Relaxed structures from a DFT study of these cases:
- an inhibitor layer of benzoic acid (bound by PhCOOH → C7H5O2* + ½ H2) on bare Ru(0001)
- a full inhibitor layer of benzoic acid (bound by PhCOOH → C7H5O2* + ½ H2) on bare Ru(0001)

They can include metastable forms and reference structures, such as a clean host or a free molecule. Learned potentials proposed many of the starting structures, and made any amorphous part.

A slab (C14H10O4Ru100), relaxed in r2SCAN+rVV10 with the first 50 atoms held:
128
Lattice="13.485 0 0 -6.7425 11.6784 0 0 0 27.5" pbc="T T F"
Ru 0 1.557 6
Ru 2.697 1.557 6
Ru 5.394 1.557 6
Ru 8.091 1.557 6
Ru 10.788 1.557 6
Ru -1.349 3.893 6
Ru 1.348 3.893 6
Ru 4.045 3.893 6
Ru 6.742 3.893 6
Ru 9.439 3.893 6
Ru -2.697 6.229 6
Ru 0 6.229 6
Ru 2.697 6.229 6
Ru 5.394 6.229 6
Ru 8.091 6.229 6
Ru -4.046 8.564 6
Ru -1.349 8.564 6
Ru 1.348 8.564 6
Ru 4.045 8.564 6
Ru 6.742 8.564 6
Ru -5.394 10.9 6
Ru -2.697 10.9 6
Ru 0 10.9 6
Ru 2.697 10.9 6
Ru 5.394 10.9 6
Ru 1.348 0.779 8.126
Ru 4.045 0.779 8.126
Ru 6.742 0.779 8.126
Ru 9.439 0.779 8.126
Ru 12.136 0.779 8.126
Ru 0 3.114 8.126
Ru 2.697 3.114 8.126
Ru 5.394 3.114 8.126
Ru 8.091 3.114 8.126
Ru 10.788 3.114 8.126
Ru -1.349 5.45 8.126
Ru 1.348 5.45 8.126
Ru 4.045 5.45 8.126
Ru 6.742 5.45 8.126
Ru 9.439 5.45 8.126
Ru -2.697 7.786 8.126
Ru 0 7.786 8.126
Ru 2.697 7.786 8.126
Ru 5.394 7.786 8.126
Ru 8.091 7.786 8.126
Ru -4.046 10.121 8.126
Ru -1.349 10.121 8.126
Ru 1.348 10.121 8.126
Ru 4.045 10.121 8.126
Ru 6.742 10.121 8.126
Ru 2.681 1.568 10.246
Ru 5.403 1.564 10.223
Ru -1.354 3.879 10.245
Ru 6.743 3.892 10.239
Ru -2.707 6.231 10.226
Ru 0.015 6.239 10.243
Ru 5.392 6.223 10.249
Ru -2.697 10.887 10.237
Ru 2.697 10.9 10.244
Ru 10.788 1.548 10.265
Ru -0.004 1.553 10.263
Ru 8.086 1.558 10.251
Ru 1.343 3.896 10.26
Ru 4.044 3.89 10.26
Ru 9.443 3.892 10.276
Ru 2.705 6.232 10.257
Ru 8.089 6.235 10.261
Ru -4.048 8.558 10.259
Ru -1.345 8.557 10.266
Ru 1.356 8.565 10.256
Ru 4.042 8.567 10.255
Ru 6.741 8.57 10.264
Ru -5.395 10.898 10.256
Ru -0.002 10.903 10.256
Ru 5.393 10.897 10.26
Ru 1.323 0.761 12.32
Ru 4.034 0.775 12.273
Ru 9.461 0.767 12.297
Ru 12.097 0.764 12.298
Ru -0.003 3.093 12.323
Ru 2.704 3.139 12.299
Ru 8.089 3.112 12.296
Ru 10.757 3.059 12.31
Ru -1.333 5.443 12.277
Ru 1.386 5.461 12.33
Ru 4.074 5.488 12.289
Ru 6.716 5.476 12.29
Ru -2.687 7.801 12.339
Ru 0.038 7.835 12.308
Ru 2.711 7.805 12.302
Ru 5.397 7.78 12.303
Ru 8.037 7.784 12.302
Ru -4.049 10.102 12.325
Ru -1.312 10.108 12.297
Ru 1.377 10.099 12.296
Ru 4.04 10.121 12.311
Ru 6.714 10.097 12.296
Ru 6.766 0.76 12.351
Ru 5.402 3.152 12.383
Ru 9.412 5.434 12.357
C 3.94 2.213 14.348
C -1.29 6.86 14.342
C 5.251 0.104 14.352
O 1.584 0.637 14.397
C 3.967 0.767 14.388
O -0.019 3.377 14.403
C -2.541 4.722 14.357
C 0.008 4.668 14.388
O 1.115 5.332 14.419
C -1.275 5.415 14.392
O -3.985 10.38 14.421
C -4.041 11.672 14.385
C 6.476 0.846 14.496
C 6.408 2.285 14.499
C 5.153 2.97 14.529
C 9.703 5.439 14.503
C -3.761 6.875 14.472
C -2.521 7.594 14.486
H 2.986 2.692 14.602
H 10.963 3.655 14.607
H -0.349 7.366 14.586
H -1.477 10.719 14.608
H 7.295 2.827 14.822
H 8.829 7.412 14.781
H -2.514 8.595 14.901
H 7.333 0.363 14.951
H 5.092 3.965 14.953
H 8.855 4.937 14.954
